Relaxed structures: NiHgF6

In NiHgF6, one Ni atom in 4 was replaced by Ir or Pt. All runs used one cell of 32 atoms, in which the atoms and the lattice relaxed.

NiHgF6 (R-3), relaxed in PBEsol (Quantum ESPRESSO):
{"group": "R-3", "cell": {"a": 5.044, "c": 13.963}, "sites": [["F", "18f", 0.0215, 0.7217, 0.4257], ["Hg", "3a", 0, 0, 0], ["Ni", "3b", 0, 0, 0.5]]}

Ir substituting for Ni in NiHgF6 (R-3), 1 in 4, spin-polarized, relaxed in r2SCAN (VASP):
{"group": "R-3", "cell": {"a": 10.065, "c": 14.242}, "sites": [["F", "18f", 0.0054, 0.3564, 0.5725], ["F", "18f", 0.0198, 0.8232, 0.9089], ["F", "18f", 0.0234, 0.1812, 0.7627], ["F", "18f", 0.0344, 0.8664, 0.581], ["Hg", "3a", 0, 0, 0], ["Hg", "9e", 0, 0.5, 0], ["Ir", "3b", 0, 0, 0.5], ["Ni", "9d", 0, 0.5, 0.5]]}

Ir substituting for Ni in NiHgF6 (R-3), 1 in 4, spin-polarized, relaxed in PBEsol (Quantum ESPRESSO):
{"group": "R-3", "cell": {"a": 10.205, "c": 14.214}, "sites": [["F", "18f", 0.0026, 0.6463, 0.4262], ["F", "18f", 0.0199, 0.1877, 0.7612], ["F", "18f", 0.0238, 0.8316, 0.9078], ["F", "18f", 0.034, 0.8696, 0.5799], ["Hg", "3a", 0, 0, 0], ["Hg", "9e", 0, 0.5, 0], ["Ir", "3b", 0, 0, 0.5], ["Ni", "9d", 0, 0.5, 0.5]]}

Pt substituting for Ni in NiHgF6 (R-3), 1 in 4, relaxed in r2SCAN (VASP):
{"group": "R-3", "cell": {"a": 10.038, "c": 14.242}, "sites": [["F", "18f", 0.008, 0.3579, 0.5719], ["F", "18f", 0.0192, 0.8219, 0.9091], ["F", "18f", 0.0253, 0.1803, 0.7628], ["F", "18f", 0.0314, 0.8624, 0.5811], ["Hg", "3a", 0, 0, 0], ["Hg", "9e", 0, 0.5, 0], ["Ni", "9d", 0, 0.5, 0.5], ["Pt", "3b", 0, 0, 0.5]]}

Pt substituting for Ni in NiHgF6 (R-3), 1 in 4, relaxed in PBEsol (Quantum ESPRESSO):
{"group": "R-3", "cell": {"a": 10.154, "c": 14.201}, "sites": [["F", "18f", 0.0017, 0.3561, 0.573], ["F", "18f", 0.0223, 0.8284, 0.9086], ["F", "18f", 0.0225, 0.1852, 0.762], ["F", "18f", 0.028, 0.8624, 0.5805], ["Hg", "3a", 0, 0, 0], ["Hg", "9e", 0, 0.5, 0], ["Ni", "9d", 0, 0.5, 0.5], ["Pt", "3b", 0, 0, 0.5]]}
